Relaxed point defects in Ca3SiPd (C2/m)

Each is one defect in a periodic cell, named by the atoms that it adds and removes. Nearby atoms may have rearranged, and its site needn't be the most stable one. Unless it was free, the lattice is the bulk crystal's, which may come from another functional.

One interstitial H atom (Ca12HPd4Si4), relaxed in r2SCAN with the lattice free:
21
Lattice="6.9331 -2.1442 -0.3255 6.9356 6.4396 -0.3185 3.7807 2.1542 8.9223" pbc="T T T"
Ca 12 4.332 -0.534
Ca 5.075 2.105 -0.229
Ca 1.828 -0.007 -0.078
Si 7.022 0.009 0.851
Si 7.024 4.28 0.928
Pd 9.368 -0.011 1.718
Pd 9.402 4.302 1.735
Ca 11.383 2.126 2.287
Ca 4.468 0.026 2.678
Ca 7.66 6.433 2.999
Ca 7.769 2.152 3.055
H 11.206 6.453 4.55
Ca 10.101 4.464 5.217
Ca 3.128 1.98 5.544
Ca 13.174 6.461 5.643
Ca 6.319 4.281 5.99
Pd 8.338 2.146 6.395
Pd 8.214 6.453 6.635
Si 10.622 2.154 7.345
Si 10.575 6.44 7.5
Ca 12.559 4.303 8.492
